Relaxed crystal structures

Cs2Au3Sn (Pmma), relaxed in r2SCAN:
{"group": "Pmma", "cell": {"a": 6.253, "b": 6.839, "c": 8.809}, "sites": [["Cs", "2e", 0.25, 0, 0.3735], ["Cs", "2f", 0.25, 0.5, 0.1298], ["Au", "2a", 0, 0, 0], ["Au", "4k", 0.25, 0.2048, 0.7844], ["Sn", "2f", 0.25, 0.5, 0.584]]}

Cs12Au6Sn (Im-3), relaxed in r2SCAN:
{"group": "Im-3", "cell": {"a": 12.613}, "sites": [["Cs", "24g", 0, 0.176, 0.3039], ["Au", "12e", 0.1141, 0, 0.5], ["Sn", "2a", 0, 0, 0]]}

Cs4Au3 (I-43d), relaxed in r2SCAN:
{"group": "I-43d", "cell": {"a": 10.806}, "sites": [["Cs", "16c", 0.0731, 0.0731, 0.0731], ["Au", "12a", 0.375, 0, 0.25]]}

Cs5Au6 (Cmmm), relaxed in r2SCAN:
{"group": "Cmmm", "cell": {"a": 4.954, "b": 32.87, "c": 5.154}, "sites": [["Cs", "2a", 0, 0, 0], ["Cs", "4i", 0, 0.3858, 0], ["Cs", "4j", 0, 0.195, 0.5], ["Au", "4i", 0, 0.2726, 0], ["Au", "4j", 0, 0.0788, 0.5], ["Au", "4j", 0, 0.4587, 0.5]]}

Cs3Au (C2/m), relaxed in r2SCAN:
{"group": "C2/m", "cell": {"a": 9.266, "b": 15.897, "c": 9.372, "beta": 111.21}, "sites": [["Cs", "4i", 0.2299, 0, 0.2386], ["Cs", "8j", 0.2421, 0.1761, 0.7725], ["Au", "4g", 0, 0.1649, 0]]}

Cs3Au2 (Pnma), relaxed in r2SCAN:
{"group": "Pnma", "cell": {"a": 14.074, "b": 5.015, "c": 13.757}, "sites": [["Cs", "4c", 0.0431, 0.25, 0.1262], ["Cs", "4c", 0.2312, 0.25, 0.8001], ["Cs", "4c", 0.3828, 0.25, 0.0492], ["Au", "4c", 0.3086, 0.25, 0.5006], ["Au", "4c", 0.4945, 0.25, 0.8117]]}

Au3Sn (I4/mmm), relaxed in r2SCAN:
{"group": "I4/mmm", "cell": {"a": 4.272, "c": 8.334}, "sites": [["Au", "2a", 0, 0, 0], ["Au", "4d", 0, 0.5, 0.25], ["Sn", "2b", 0, 0, 0.5]]}

AuSn2 (Pbca), relaxed in r2SCAN:
{"group": "Pbca", "cell": {"a": 6.95, "b": 7.069, "c": 12.042}, "sites": [["Au", "8c", 0.0105, 0.1179, 0.1188], ["Sn", "8c", 0.1283, 0.0179, 0.6732], ["Sn", "8c", 0.1452, 0.259, 0.412]]}

AuSn4 (Ccce), relaxed in r2SCAN:
{"group": "Ccce", "origin": 2, "cell": {"a": 6.577, "b": 11.853, "c": 6.538}, "sites": [["Au", "4a", 0, 0.25, 0.25], ["Sn", "16i", 0.1647, 0.1194, 0.5852]]}
